Relaxed structures from a DFT study of CO adsorbed on bare α-MoO3(010)

They can include metastable forms and reference structures, such as a clean host or a free molecule. Learned potentials proposed many of the starting structures, and made any amorphous part.

A slab (CMo18O55), relaxed in r2SCAN+rVV10 with the first 27 atoms held:
74
Lattice="11.0355 0 0 0 11.7096 0 0 0 23" pbc="T T F"
O 2.753 3.767 5
O 6.432 3.767 5
O 10.111 3.767 5
O 2.753 7.671 5
O 6.432 7.671 5
O 10.111 7.671 5
O 2.753 11.574 5
O 6.432 11.574 5
O 10.111 11.574 5
Mo 2.754 3.602 6.657
Mo 6.432 3.602 6.657
Mo 10.111 3.602 6.657
Mo 2.754 7.505 6.657
Mo 6.432 7.505 6.657
Mo 10.111 7.505 6.657
Mo 2.754 11.409 6.657
Mo 6.432 11.409 6.657
Mo 10.111 11.409 6.657
O 2.754 1.868 6.876
O 6.432 1.868 6.876
O 10.111 1.868 6.876
O 2.754 5.771 6.876
O 6.432 5.771 6.876
O 10.111 5.771 6.876
O 2.754 9.674 6.876
O 6.432 9.674 6.876
O 10.111 9.674 6.876
O 0.914 3.859 7.229
O 4.586 3.886 7.202
O 8.28 3.885 7.202
O 0.915 7.789 7.171
O 4.591 7.798 7.178
O 8.272 7.798 7.176
O 0.914 11.701 7.223
O 4.585 11.7 7.192
O 8.282 11.699 7.198
O 6.431 0.024 9.038
O 2.791 7.813 9.02
O 6.435 7.813 8.994
O 10.068 7.81 9.013
O 2.706 0.031 9.077
O 10.172 0.081 9.105
O 10.172 3.803 9.089
O 2.703 3.851 9.06
O 6.43 3.876 9.051
O 0.899 5.941 9.14
O 0.897 9.67 9.158
O 4.574 1.989 9.35
O 8.268 1.994 9.356
O 4.589 5.869 9.365
O 8.291 5.854 9.36
O 4.595 9.845 9.357
O 8.285 9.852 9.359
Mo 4.595 0.222 9.589
Mo 8.271 0.227 9.6
Mo 4.594 4.12 9.585
Mo 8.27 4.108 9.599
Mo 0.913 4.247 9.594
Mo 0.91 7.811 9.566
Mo 4.59 8.065 9.561
Mo 8.274 8.069 9.556
Mo 0.916 11.369 9.619
O 1.128 1.957 10.421
O 4.549 3.974 11.248
O 0.912 7.839 11.223
O 4.579 7.907 11.219
O 8.284 7.904 11.214
O 4.559 0.104 11.253
O 8.269 0.104 11.261
O 8.277 3.984 11.262
O 0.923 4.407 11.264
O 0.927 11.229 11.288
C 1.553 1.965 11.534
O 1.972 1.973 12.593

A slab (CMo18O55), relaxed in r2SCAN+rVV10 with the first 27 atoms held:
74
Lattice="11.0355 0 0 0 11.7096 0 0 0 23" pbc="T T F"
O 2.753 3.767 5
O 6.432 3.767 5
O 10.111 3.767 5
O 2.753 7.671 5
O 6.432 7.671 5
O 10.111 7.671 5
O 2.753 11.574 5
O 6.432 11.574 5
O 10.111 11.574 5
Mo 2.754 3.602 6.657
Mo 6.432 3.602 6.657
Mo 10.111 3.602 6.657
Mo 2.754 7.505 6.657
Mo 6.432 7.505 6.657
Mo 10.111 7.505 6.657
Mo 2.754 11.409 6.657
Mo 6.432 11.409 6.657
Mo 10.111 11.409 6.657
O 2.754 1.868 6.876
O 6.432 1.868 6.876
O 10.111 1.868 6.876
O 2.754 5.771 6.876
O 6.432 5.771 6.876
O 10.111 5.771 6.876
O 2.754 9.674 6.876
O 6.432 9.674 6.876
O 10.111 9.674 6.876
O 0.914 3.847 7.205
O 4.587 3.893 7.173
O 8.277 3.893 7.172
O 0.916 7.818 7.199
O 4.583 7.806 7.18
O 8.28 7.805 7.18
O 4.578 11.691 7.157
O 8.292 11.691 7.17
O 0.91 11.674 7.341
O 2.728 0.013 8.961
O 6.428 0.005 9.025
O 2.765 3.907 9.028
O 6.435 3.913 8.991
O 10.095 3.908 9.018
O 6.431 7.854 9
O 10.148 11.69 9.02
O 2.739 7.842 9.086
O 10.131 7.888 9.056
O 0.908 5.853 9.19
O 4.596 1.991 9.335
O 8.276 1.98 9.341
Mo 0.914 0.256 9.431
O 4.601 5.934 9.357
O 8.275 5.942 9.351
O 4.576 9.842 9.361
O 8.27 9.846 9.355
Mo 4.596 0.237 9.581
Mo 8.252 0.227 9.593
O 0.901 1.981 9.605
Mo 0.91 4.037 9.613
Mo 4.591 4.165 9.564
Mo 8.272 4.171 9.559
Mo 4.59 8.062 9.59
Mo 8.27 8.064 9.578
Mo 0.904 7.631 9.657
O 0.992 9.799 10.052
O 4.543 0.132 11.24
O 4.59 4.009 11.222
O 8.277 4.014 11.216
O 4.63 7.924 11.245
O 8.263 7.928 11.235
O 8.279 0.125 11.253
O 0.903 4.163 11.265
O 0.832 7.404 11.292
C 1.356 10.237 11.272
O 1.122 11.601 11.268
O 1.829 9.655 12.185

A slab (CMo18O55), relaxed in r2SCAN+rVV10 with the first 27 atoms held:
74
Lattice="11.0355 0 0 0 11.7096 0 0 0 23" pbc="T T F"
O 2.753 3.767 5
O 6.432 3.767 5
O 10.111 3.767 5
O 2.753 7.671 5
O 6.432 7.671 5
O 10.111 7.671 5
O 2.753 11.574 5
O 6.432 11.574 5
O 10.111 11.574 5
Mo 2.754 3.602 6.657
Mo 6.432 3.602 6.657
Mo 10.111 3.602 6.657
Mo 2.754 7.505 6.657
Mo 6.432 7.505 6.657
Mo 10.111 7.505 6.657
Mo 2.754 11.409 6.657
Mo 6.432 11.409 6.657
Mo 10.111 11.409 6.657
O 2.754 1.868 6.876
O 6.432 1.868 6.876
O 10.111 1.868 6.876
O 2.754 5.771 6.876
O 6.432 5.771 6.876
O 10.111 5.771 6.876
O 2.754 9.674 6.876
O 6.432 9.674 6.876
O 10.111 9.674 6.876
O 0.915 3.886 7.17
O 4.592 3.896 7.176
O 8.273 3.895 7.177
O 0.916 7.797 7.223
O 4.582 7.795 7.198
O 8.28 7.796 7.192
O 0.915 11.666 7.229
O 4.585 11.692 7.202
O 8.279 11.693 7.202
O 2.797 3.907 9.013
O 6.43 3.91 8.995
O 10.073 3.91 9.02
O 6.433 7.83 9.037
O 0.929 2.038 9.139
O 10.159 7.84 9.077
O 2.693 7.885 9.103
O 2.694 11.612 9.088
O 6.434 11.683 9.051
O 10.163 11.655 9.061
O 0.931 5.766 9.158
O 8.289 9.796 9.349
O 4.575 1.952 9.36
O 8.276 1.966 9.365
O 4.58 5.949 9.36
O 8.271 5.942 9.356
O 4.597 9.801 9.356
Mo 4.594 0.205 9.599
Mo 8.271 0.217 9.585
Mo 0.916 0.344 9.593
Mo 0.919 3.908 9.566
Mo 4.591 4.166 9.557
Mo 8.275 4.162 9.56
Mo 0.913 7.465 9.618
Mo 4.594 8.034 9.6
Mo 8.27 8.029 9.588
O 0.717 9.764 10.423
O 8.315 0.07 11.248
O 0.917 3.935 11.223
O 4.581 4.001 11.215
O 8.286 4.005 11.219
O 4.587 0.081 11.262
O 0.907 0.506 11.263
O 0.903 7.325 11.288
O 4.595 7.91 11.261
O 8.304 7.912 11.252
C 0.313 9.77 11.544
O 10.949 9.778 12.609

A slab (CMo18O55), relaxed in r2SCAN+rVV10 with the first 27 atoms held:
74
Lattice="11.0355 0 0 0 11.7096 0 0 0 23" pbc="T T F"
O 2.753 3.767 5
O 6.432 3.767 5
O 10.111 3.767 5
O 2.753 7.671 5
O 6.432 7.671 5
O 10.111 7.671 5
O 2.753 11.574 5
O 6.432 11.574 5
O 10.111 11.574 5
Mo 2.754 3.602 6.657
Mo 6.432 3.602 6.657
Mo 10.111 3.602 6.657
Mo 2.754 7.505 6.657
Mo 6.432 7.505 6.657
Mo 10.111 7.505 6.657
Mo 2.754 11.409 6.657
Mo 6.432 11.409 6.657
Mo 10.111 11.409 6.657
O 2.754 1.868 6.876
O 6.432 1.868 6.876
O 10.111 1.868 6.876
O 2.754 5.771 6.876
O 6.432 5.771 6.876
O 10.111 5.771 6.876
O 2.754 9.674 6.876
O 6.432 9.674 6.876
O 10.111 9.674 6.876
O 0.915 3.847 7.206
O 4.585 3.887 7.187
O 8.279 3.886 7.186
O 0.915 7.822 7.198
O 4.587 7.803 7.169
O 8.278 7.803 7.169
O 4.574 11.69 7.159
O 8.294 11.689 7.169
O 0.912 11.7 7.337
O 6.429 0 9.016
O 10.148 0.006 9.043
O 6.432 3.871 9.014
O 2.773 7.811 9.03
O 6.434 7.825 8.988
O 10.09 7.812 9.025
O 2.724 11.702 9.004
O 10.13 3.836 9.061
O 2.735 3.862 9.074
O 0.911 5.867 9.186
O 8.27 1.96 9.349
O 4.591 9.831 9.342
O 8.276 9.834 9.348
O 4.584 1.964 9.352
O 4.602 5.888 9.361
O 8.27 5.881 9.358
Mo 0.915 11.473 9.451
Mo 4.601 0.203 9.589
Mo 8.251 0.201 9.597
Mo 4.592 4.13 9.585
Mo 8.27 4.123 9.579
Mo 0.913 7.695 9.598
Mo 4.59 8.046 9.567
Mo 8.275 8.045 9.565
O 0.91 9.736 9.556
Mo 0.908 4.096 9.664
O 0.96 1.944 10.104
O 4.56 0.079 11.247
O 4.609 3.986 11.243
O 8.263 3.978 11.238
O 4.588 7.91 11.225
O 8.279 7.904 11.222
O 1.022 0.11 11.282
O 8.269 0.085 11.256
O 0.867 4.375 11.293
O 0.908 7.643 11.254
C 1.165 1.497 11.352
O 1.438 2.064 12.35

A slab (CMo18O55), relaxed in r2SCAN+rVV10 with the first 27 atoms held:
74
Lattice="11.0355 0 0 0 11.7096 0 0 0 23" pbc="T T F"
O 2.753 3.767 5
O 6.432 3.767 5
O 10.111 3.767 5
O 2.753 7.671 5
O 6.432 7.671 5
O 10.111 7.671 5
O 2.753 11.574 5
O 6.432 11.574 5
O 10.111 11.574 5
Mo 2.754 3.602 6.657
Mo 6.432 3.602 6.657
Mo 10.111 3.602 6.657
Mo 2.754 7.505 6.657
Mo 6.432 7.505 6.657
Mo 10.111 7.505 6.657
Mo 2.754 11.409 6.657
Mo 6.432 11.409 6.657
Mo 10.111 11.409 6.657
O 2.754 1.868 6.876
O 6.432 1.868 6.876
O 10.111 1.868 6.876
O 2.754 5.771 6.876
O 6.432 5.771 6.876
O 10.111 5.771 6.876
O 2.754 9.674 6.876
O 6.432 9.674 6.876
O 10.111 9.674 6.876
O 0.904 3.893 7.135
O 4.603 3.893 7.133
O 8.272 0.014 7.197
O 0.908 7.797 7.188
O 4.599 7.797 7.189
O 8.271 7.779 7.206
O 0.909 11.705 7.19
O 4.599 11.706 7.189
O 8.274 3.943 7.322
O 6.364 3.845 8.931
O 10.172 3.843 8.947
O 6.444 0.073 9.041
O 10.097 0.072 9.046
O 2.754 3.919 9.012
O 2.754 7.832 9.037
O 6.479 7.762 9.039
O 10.062 7.761 9.043
O 2.755 11.667 9.018
Mo 8.263 4.059 9.332
O 0.91 5.936 9.33
O 4.596 5.932 9.324
O 8.271 9.864 9.322
O 0.958 2.011 9.377
O 4.548 2.013 9.379
O 0.857 9.789 9.351
O 4.649 9.79 9.355
Mo 0.92 0.257 9.58
Mo 4.589 0.258 9.58
Mo 8.271 0.256 9.648
O 8.268 2.081 9.625
Mo 0.911 4.168 9.568
Mo 4.593 4.165 9.564
Mo 0.909 8.038 9.585
Mo 4.599 8.039 9.582
Mo 8.271 8.136 9.592
O 8.264 5.73 9.736
O 0.921 0.096 11.239
O 4.594 0.098 11.239
O 0.854 4.046 11.231
O 4.699 4.053 11.23
O 0.915 7.904 11.246
O 4.6 7.894 11.242
O 8.261 0.004 11.29
O 8.267 8.028 11.258
O 8.019 3.854 11.641
C 7.564 4.618 12.411
O 7.127 5.343 13.183

A slab (CMo18O55), relaxed in r2SCAN+rVV10 with the first 27 atoms held:
74
Lattice="11.0355 0 0 0 11.7096 0 0 0 23" pbc="T T F"
O 2.753 3.767 5
O 6.432 3.767 5
O 10.111 3.767 5
O 2.753 7.671 5
O 6.432 7.671 5
O 10.111 7.671 5
O 2.753 11.574 5
O 6.432 11.574 5
O 10.111 11.574 5
Mo 2.754 3.602 6.657
Mo 6.432 3.602 6.657
Mo 10.111 3.602 6.657
Mo 2.754 7.505 6.657
Mo 6.432 7.505 6.657
Mo 10.111 7.505 6.657
Mo 2.754 11.409 6.657
Mo 6.432 11.409 6.657
Mo 10.111 11.409 6.657
O 2.754 1.868 6.876
O 6.432 1.868 6.876
O 10.111 1.868 6.876
O 2.754 5.771 6.876
O 6.432 5.771 6.876
O 10.111 5.771 6.876
O 2.754 9.674 6.876
O 6.432 9.674 6.876
O 10.111 9.674 6.876
O 0.916 -0.001 7.198
O 4.591 -0.001 7.198
O 0.917 3.896 7.197
O 4.591 3.897 7.197
O 8.271 3.9 7.191
O 0.914 7.804 7.191
O 4.593 7.804 7.191
O 8.271 7.803 7.192
O 8.271 11.707 7.189
O 2.754 -0.001 9.047
O 6.433 3.898 9.023
O 10.11 3.898 9.023
O 2.754 7.799 9.024
O 6.433 7.799 9.028
O 10.11 7.799 9.027
O 6.434 11.704 9.018
O 10.108 11.704 9.018
O 2.754 3.893 9.059
O 8.271 2.027 9.338
O 0.917 5.93 9.321
O 4.59 5.93 9.322
O 8.271 5.93 9.341
O 0.915 9.83 9.331
O 4.593 9.83 9.332
O 8.271 9.833 9.338
O 0.907 2.027 9.374
O 4.601 2.027 9.374
Mo 0.91 0.289 9.57
Mo 4.598 0.289 9.57
Mo 8.271 0.292 9.56
Mo 0.91 4.199 9.572
Mo 4.598 4.199 9.573
Mo 8.271 4.195 9.563
Mo 0.915 8.096 9.559
Mo 4.593 8.096 9.559
Mo 8.271 8.098 9.564
O 0.87 0.088 11.224
O 4.638 0.089 11.224
O 8.272 0.127 11.217
O 8.272 4.029 11.22
O 0.863 4.077 11.234
O 4.644 4.076 11.234
O 0.917 7.932 11.217
O 4.59 7.932 11.218
O 8.272 7.937 11.222
C 2.746 2.109 12.336
O 2.732 2.187 13.458

A slab (CMo18O55), relaxed in r2SCAN+rVV10 with the first 27 atoms held:
74
Lattice="11.0355 0 0 0 11.7096 0 0 0 23" pbc="T T F"
O 2.753 3.767 5
O 6.432 3.767 5
O 10.111 3.767 5
O 2.753 7.671 5
O 6.432 7.671 5
O 10.111 7.671 5
O 2.753 11.574 5
O 6.432 11.574 5
O 10.111 11.574 5
Mo 2.754 3.602 6.657
Mo 6.432 3.602 6.657
Mo 10.111 3.602 6.657
Mo 2.754 7.505 6.657
Mo 6.432 7.505 6.657
Mo 10.111 7.505 6.657
Mo 2.754 11.409 6.657
Mo 6.432 11.409 6.657
Mo 10.111 11.409 6.657
O 2.754 1.868 6.876
O 6.432 1.868 6.876
O 10.111 1.868 6.876
O 2.754 5.771 6.876
O 6.432 5.771 6.876
O 10.111 5.771 6.876
O 2.754 9.674 6.876
O 6.432 9.674 6.876
O 10.111 9.674 6.876
O 4.583 11.7 7.135
O 8.283 11.7 7.135
O 0.915 3.876 7.204
O 4.587 3.894 7.189
O 8.277 3.894 7.187
O 0.915 7.822 7.199
O 4.587 7.802 7.189
O 8.277 7.801 7.189
O 0.913 0.04 7.323
O 2.823 11.656 8.934
O 6.433 0.014 9.008
O 2.709 3.861 9.041
O 6.432 3.93 9.035
O 10.156 3.863 9.042
O 6.431 7.765 9.02
O 2.742 7.873 9.038
O 10.124 7.879 9.041
O 10.052 11.645 8.95
Mo 0.926 0.175 9.335
O 4.595 2.03 9.332
O 8.277 2.032 9.332
O 8.328 5.889 9.35
O 0.914 5.96 9.31
O 4.539 5.89 9.353
O 4.632 9.817 9.374
O 8.229 9.816 9.373
Mo 4.597 0.264 9.561
Mo 8.278 0.264 9.567
Mo 4.588 4.138 9.583
Mo 8.276 4.137 9.585
Mo 0.914 4.231 9.593
Mo 0.913 8.055 9.637
Mo 4.595 8.062 9.579
Mo 8.264 8.063 9.579
O 0.93 9.881 9.628
O 0.909 1.846 9.707
O 4.499 0.133 11.226
O 8.328 0.136 11.23
O 4.594 4.001 11.243
O 8.267 4.005 11.245
O 4.586 7.908 11.239
O 8.269 7.905 11.238
O 0.917 4.142 11.258
O 0.919 7.802 11.282
O 1.209 11.692 11.624
C 1.801 10.893 12.251
O 2.369 10.129 12.889

A slab (CMo18O55), relaxed in r2SCAN+rVV10 with the first 27 atoms held:
74
Lattice="11.0355 0 0 0 11.7096 0 0 0 23" pbc="T T F"
O 2.753 3.767 5
O 6.432 3.767 5
O 10.111 3.767 5
O 2.753 7.671 5
O 6.432 7.671 5
O 10.111 7.671 5
O 2.753 11.574 5
O 6.432 11.574 5
O 10.111 11.574 5
Mo 2.754 3.602 6.657
Mo 6.432 3.602 6.657
Mo 10.111 3.602 6.657
Mo 2.754 7.505 6.657
Mo 6.432 7.505 6.657
Mo 10.111 7.505 6.657
Mo 2.754 11.409 6.657
Mo 6.432 11.409 6.657
Mo 10.111 11.409 6.657
O 2.754 1.868 6.876
O 6.432 1.868 6.876
O 10.111 1.868 6.876
O 2.754 5.771 6.876
O 6.432 5.771 6.876
O 10.111 5.771 6.876
O 2.754 9.674 6.876
O 6.432 9.674 6.876
O 10.111 9.674 6.876
O 4.582 7.796 7.136
O 8.281 7.796 7.136
O 0.915 3.919 7.199
O 4.588 3.898 7.189
O 8.277 3.898 7.189
O 0.914 11.682 7.204
O 4.587 11.701 7.187
O 8.278 11.701 7.189
O 0.917 7.844 7.323
O 10.043 7.753 8.934
O 6.433 0.026 9.035
O 6.434 3.862 9.02
O 2.741 3.975 9.04
O 10.123 3.971 9.039
O 2.813 7.742 8.951
O 6.432 7.82 9.009
O 2.709 11.67 9.042
O 10.155 11.667 9.041
O 0.915 2.056 9.31
Mo 0.905 7.981 9.335
O 4.587 9.838 9.333
O 8.271 9.836 9.333
O 4.538 1.986 9.351
O 8.326 1.987 9.353
O 4.635 5.912 9.374
O 8.233 5.914 9.373
Mo 4.589 0.234 9.585
Mo 8.277 0.235 9.583
Mo 0.915 0.327 9.594
Mo 0.917 4.151 9.638
Mo 4.6 4.16 9.58
Mo 8.269 4.159 9.58
O 0.901 5.977 9.63
Mo 4.588 8.07 9.568
Mo 8.269 8.07 9.561
O 0.921 9.653 9.704
O 4.598 0.102 11.245
O 8.27 0.098 11.244
O 4.594 4.002 11.239
O 8.278 4.006 11.24
O 4.537 7.943 11.23
O 8.366 7.938 11.227
O 0.912 0.238 11.259
O 0.914 3.897 11.282
O 0.622 7.79 11.624
C 0.038 6.982 12.248
O 10.515 6.21 12.885

A slab (CMo18O55), relaxed in r2SCAN+rVV10 with the first 27 atoms held:
74
Lattice="11.0355 0 0 0 11.7096 0 0 0 23" pbc="T T F"
O 2.753 3.767 5
O 6.432 3.767 5
O 10.111 3.767 5
O 2.753 7.671 5
O 6.432 7.671 5
O 10.111 7.671 5
O 2.753 11.574 5
O 6.432 11.574 5
O 10.111 11.574 5
Mo 2.754 3.602 6.657
Mo 6.432 3.602 6.657
Mo 10.111 3.602 6.657
Mo 2.754 7.505 6.657
Mo 6.432 7.505 6.657
Mo 10.111 7.505 6.657
Mo 2.754 11.409 6.657
Mo 6.432 11.409 6.657
Mo 10.111 11.409 6.657
O 2.754 1.868 6.876
O 6.432 1.868 6.876
O 10.111 1.868 6.876
O 2.754 5.771 6.876
O 6.432 5.771 6.876
O 10.111 5.771 6.876
O 2.754 9.674 6.876
O 6.432 9.674 6.876
O 10.111 9.674 6.876
O 4.58 7.799 7.133
O 8.283 7.8 7.13
O 0.915 3.901 7.203
O 4.588 3.904 7.18
O 8.276 3.904 7.179
O 0.914 11.679 7.218
O 4.587 11.701 7.186
O 8.278 11.701 7.187
O 0.917 7.821 7.318
O 6.433 0.02 9.024
O 6.433 3.864 9.005
O 2.769 3.973 9.032
O 10.094 3.968 9.031
O 2.841 7.766 8.989
O 6.433 7.821 8.99
O 10.013 7.772 8.963
O 2.736 11.674 9.041
O 10.128 11.675 9.04
O 4.56 2.007 9.339
O 8.303 2.01 9.342
Mo 0.902 7.896 9.324
O 4.613 9.838 9.344
O 8.248 9.836 9.346
O 0.916 2.015 9.395
O 4.667 5.935 9.372
O 8.203 5.936 9.368
O 0.902 5.98 9.541
Mo 0.915 0.241 9.602
Mo 4.59 0.268 9.576
Mo 8.274 0.271 9.574
Mo 0.915 4.048 9.649
Mo 4.598 4.188 9.569
Mo 8.268 4.188 9.568
Mo 4.603 8.09 9.584
Mo 8.253 8.089 9.574
O 0.915 9.634 9.562
O 4.593 0.129 11.237
O 8.274 0.125 11.235
O 4.587 4.012 11.228
O 8.285 4.019 11.228
O 8.336 7.941 11.242
O 4.578 7.952 11.248
O 0.912 0.099 11.26
O 0.913 3.952 11.305
O 0.617 7.8 11.592
C 0.037 7.019 12.256
O 10.521 6.277 12.931
